Crystal record: Au3Cd2AsO6 (C2/m)

This crystal was derived from Ag3Cd2BiO6 (C2/m; itself a constructed crystal) by replacing Bi by As, then replacing Ag by Au.

The geometry is from r2SCAN (our DFT code, 500 eV cutoff) under symmetry constraints. Single-point runs followed with the hybrid HSE06 (our DFT code). Values from PBEsol (our DFT code) and the machine-learned potential MACE-MPA-0 follow a separate relaxation.

Computing times, on virtual CPUs of a shared AMD EPYC server
Method | k-points | One run
r2SCAN (our DFT code) | 7×7×6 | 2.1 min on 1 CPU
r2SCAN (GPAW) | 7×7×6 | not given
PBEsol (our DFT code) | 7×7×6 | 75 s on 1 CPU
r2SCAN+D3(BJ) (our DFT code) | 7×7×6 | 91 s on 1 CPU
HSE06 (our DFT code) | 4×4×3 | 63 s on 2 CPUs
HSE12s (our DFT code) | 4×4×3 | 61 s on 2 CPUs
MACE-MPA-0 | n/a | under 1 s on 1 CPU
One run is the wall time to compute the 12-atom cell from scratch, at fixed geometry with those k-points, plus any analysis of its bands, orbitals and charges, which differs between methods.

The density of states is a broadened average over interpolated bands, and can be 20% or more from the value at the Fermi level itself.

The crystal is monoclinic (C2/m). Its primitive cell in fractional coordinates:
a, b, c = 5.678, 5.678, 6.4 Å; α, β, γ = 99.03°, 99.03°, 120.35°
O 0.1643 0.1643 0.3352
O 0.8357 0.8357 0.6648
O 0.7176 0.4387 0.3352
O 0.2824 0.5613 0.6648
O 0.5613 0.2824 0.6648
O 0.4387 0.7176 0.3352
Au 0 0 0
Au 0.6448 0.3552 0
Au 0.3552 0.6448 0
Cd 0.8332 0.1668 0.5
Cd 0.1668 0.8332 0.5
As 0.5 0.5 0.5

At 0 K, PBEsol finds a vibration that is very soft or unstable.

Property | Method and value
Band gap (eV) | r2SCAN gives 0.04, HSE06 gives 0.81, PBEsol gives 0.00
Formation energy (eV/atom) | r2SCAN gives −0.843, PBEsol gives −0.733, MACE-MPA-0 gives −0.830
Volume per atom (Å³) | r2SCAN gives 14.08, PBEsol gives 13.96, MACE-MPA-0 gives 14.90
Bulk modulus (GPa) | MACE-MPA-0 gives 106
Density of states within 0.4 eV of E_F (states/eV per atom) | PBEsol gives 0.18
Highest phonon at Γ (cm⁻¹) | PBEsol gives 652, MACE-MPA-0 gives 564